Relaxed point defects in Ca2MgO3 (P-3m1)

Each is one defect in a periodic cell, named by the atoms that it adds and removes. Nearby atoms may have rearranged, and its site needn't be the most stable one. Unless it was free, the lattice is the bulk crystal's, which may come from another functional.

One Ca vacancy (Ca17Mg9O27, charge +2), loosely relaxed in r2SCAN:
53
Lattice="-9.7709 0 0 -4.8854 -8.4618 0 -4.8854 2.8206 7.999" pbc="T T T"
O -9.754 -7.572 1.131
O -11.437 -4.753 1.15
O -6.466 -1.878 1.125
O -3.266 -1.881 1.116
O -9.751 -1.837 1.147
O -6.072 -7.31 1.232
O -4.865 -5.208 1.242
O -8.106 -4.729 1.152
O -14.642 -6.611 1.783
Ca -8.053 -6.568 2.614
Ca -6.487 -3.851 2.616
Ca -13.01 -3.829 2.616
Ca -9.754 -3.775 2.553
Ca -8.153 -1.002 2.649
Ca -4.861 -0.965 2.569
Ca -11.337 -0.935 2.616
Ca -11.361 -6.554 2.651
O -9.744 -5.675 3.963
O -12.885 -5.599 4.049
O -14.639 -2.841 3.976
O -11.396 -2.832 3.967
O -8.106 -2.836 3.965
O -9.742 -0.154 4.047
O -13.009 -0.014 3.973
O -6.499 -0.017 3.95
O -6.603 -5.596 4.084
Ca -14.631 -4.746 5.269
Ca -11.354 0.93 5.267
Ca -8.144 0.933 5.259
Ca -11.356 -4.697 5.403
Ca -8.137 -4.707 5.421
Ca -13.015 -1.893 5.401
Ca -9.758 -1.93 5.4
Ca -6.482 -1.902 5.393
Ca -4.859 0.912 5.394
O -9.751 1.863 6.73
O -14.65 -0.951 6.823
O -16.315 -3.811 6.926
O -12.983 -3.818 6.883
O -9.706 -3.801 6.886
O -11.333 -0.958 6.885
O -8.172 -0.935 6.866
O -13.008 1.925 6.926
O -6.541 1.891 6.862
Mg -9.758 0.164 7.841
Mg -11.207 2.705 7.837
Mg -8.283 2.721 7.845
Mg -11.459 -2.79 7.908
Mg -8.069 -2.696 7.862
Mg -4.965 2.685 7.862
Mg -14.641 -2.875 7.995
Mg -12.984 0.007 7.996
Mg -6.539 0.011 7.979

One Ca vacancy (Ca17Mg9O27, charge +4), loosely relaxed in r2SCAN:
53
Lattice="-9.7709 0 0 -4.8854 -8.4618 0 -4.8854 2.8206 7.999" pbc="T T T"
Mg -9.786 -5.669 0.023
Mg -8.127 -2.794 0.019
Mg -1.666 -2.799 0.004
O -9.778 -7.554 1.148
O -6.488 -1.857 1.146
O -3.277 -1.869 1.142
O -4.927 -5.214 1.246
O -11.458 -4.74 1.169
O -8.132 -4.705 1.182
O -9.766 -1.813 1.169
O -6.105 -7.238 1.252
O -14.909 -6.444 1.991
Ca -8.116 -6.568 2.621
Ca -13.03 -3.793 2.628
Ca -9.779 -3.757 2.578
Ca -6.509 -3.79 2.62
Ca -11.372 -0.923 2.628
Ca -4.875 -0.945 2.593
Ca -11.373 -6.538 2.671
Ca -8.165 -0.985 2.67
O -9.756 -5.651 4.004
O -11.406 -2.817 3.999
O -8.126 -2.831 4.002
O -4.889 -2.831 3.992
O -6.524 0.006 3.972
O -3.248 0.01 3.991
O -12.914 -5.578 4.069
O -6.608 -5.583 4.093
O -9.765 -0.132 4.067
Ca -14.625 -4.707 5.335
Ca -11.376 0.918 5.334
Ca -8.152 0.945 5.317
Ca -11.371 -4.681 5.443
Ca -8.142 -4.701 5.447
Ca -13.037 -1.873 5.409
Ca -9.774 -1.914 5.445
Ca -6.494 -1.872 5.403
Ca -4.882 0.917 5.404
O -9.765 1.878 6.76
O -16.311 -3.795 6.931
O -12.999 -3.789 6.907
O -11.357 -0.95 6.907
O -14.665 -0.934 6.861
O -8.195 -0.924 6.893
O -13.01 1.924 6.931
O -6.553 1.919 6.892
O -9.644 -3.834 6.965
Mg -11.578 -2.719 7.943
Mg -8.011 -2.677 7.871
Mg -9.774 0.183 7.88
Mg -4.945 2.637 7.874
Mg -11.222 2.718 7.862
Mg -8.3 2.735 7.88

One Ca vacancy (Ca17Mg9O27, charge +1, atomic moments summing to 0.9 μB), loosely relaxed in r2SCAN:
53
Lattice="-9.7709 0 0 -4.8854 -8.4618 0 -4.8854 2.8206 7.999" pbc="T T T"
Mg -3.374 -5.484 0.014
O -4.927 -4.509 1.028
O -9.783 -1.947 1.125
O -6.57 -1.825 1.127
O -3.251 -1.791 1.138
O -9.808 -7.548 1.159
O -13.262 -7.406 1.197
O -11.46 -4.715 1.156
O -8.118 -4.746 1.151
O -14.627 -7.553 1.646
Ca -11.497 -6.546 2.634
Ca -13.108 -3.839 2.586
Ca -9.801 -3.788 2.569
Ca -6.5 -3.831 2.586
Ca -11.375 -0.983 2.602
Ca -8.194 -0.963 2.597
Ca -4.92 -0.955 2.568
Ca -8.182 -6.538 2.651
O -3.264 -0.008 3.933
O -9.805 -5.67 3.983
O -11.415 -2.8 3.968
O -8.183 -2.814 3.981
O -4.915 -2.829 3.996
O -9.797 -0.107 4.043
O -6.556 -0.007 3.968
O -12.952 -5.583 4.102
O -6.676 -5.595 4.07
Ca -14.705 -4.747 5.296
Ca -11.433 0.958 5.31
Ca -8.167 0.958 5.328
Ca -8.199 -4.67 5.44
Ca -13.066 -1.916 5.393
Ca -9.788 -1.903 5.415
Ca -6.543 -1.915 5.414
Ca -4.92 0.901 5.373
Ca -11.413 -4.679 5.451
O -14.68 -0.965 6.806
O -11.462 -0.896 6.761
O -8.148 -0.905 6.79
O -9.821 1.842 6.773
O -13.06 1.873 6.829
O -16.341 -3.822 6.897
O -13.018 -3.827 6.934
O -9.84 -3.734 6.924
O -6.528 1.919 6.903
Mg -11.356 -2.554 7.942
Mg -14.622 2.589 7.888
Mg -11.331 2.718 7.887
Mg -8.372 2.707 7.865
Mg -14.693 -2.89 7.991
Mg -13.046 -0.018 7.973
Mg -9.806 0.034 7.956
Mg -6.554 -0.024 7.991

One Ca vacancy (Ca17Mg9O27, charge +3, atomic moments summing to 0.9 μB), loosely relaxed in r2SCAN:
53
Lattice="-9.7709 0 0 -4.8854 -8.4618 0 -4.8854 2.8206 7.999" pbc="T T T"
O -9.75 -7.57 1.122
O -11.437 -4.766 1.141
O -6.467 -1.885 1.12
O -3.261 -1.886 1.113
O -9.739 -1.828 1.141
O -6.094 -7.25 1.23
O -4.914 -5.217 1.227
O -8.107 -4.727 1.159
O -14.896 -6.45 1.972
Ca -8.098 -6.591 2.586
Ca -12.996 -3.819 2.613
Ca -9.762 -3.774 2.552
Ca -6.487 -3.805 2.586
Ca -4.86 -0.963 2.56
Ca -11.339 -0.949 2.612
Ca -11.355 -6.554 2.655
Ca -8.149 -1.002 2.652
O -6.5 -0.016 3.947
O -9.722 -5.674 3.969
O -12.893 -5.598 4.045
O -14.643 -2.852 3.965
O -8.095 -2.857 3.967
O -11.387 -2.835 3.972
O -9.745 -0.15 4.045
O -12.999 -0.007 3.964
O -6.583 -5.607 4.068
Ca -14.589 -4.724 5.305
Ca -11.35 0.883 5.304
Ca -8.142 0.933 5.269
Ca -11.351 -4.702 5.4
Ca -8.128 -4.715 5.422
Ca -13.017 -1.893 5.382
Ca -9.751 -1.934 5.402
Ca -6.471 -1.891 5.381
Ca -4.861 0.896 5.381
O -9.751 1.862 6.727
O -14.645 -0.954 6.825
O -9.618 -3.857 6.936
O -16.29 -3.82 6.895
O -12.972 -3.812 6.879
O -11.332 -0.974 6.879
O -8.171 -0.947 6.864
O -12.985 1.905 6.894
O -6.528 1.899 6.865
Mg -7.996 -2.699 7.84
Mg -9.746 0.164 7.843
Mg -4.924 2.622 7.842
Mg -11.199 2.698 7.841
Mg -8.277 2.707 7.843
Mg -11.548 -2.743 7.912
Mg -14.649 -2.869 7.988
Mg -12.987 0.008 7.985
Mg -6.542 0.008 7.97
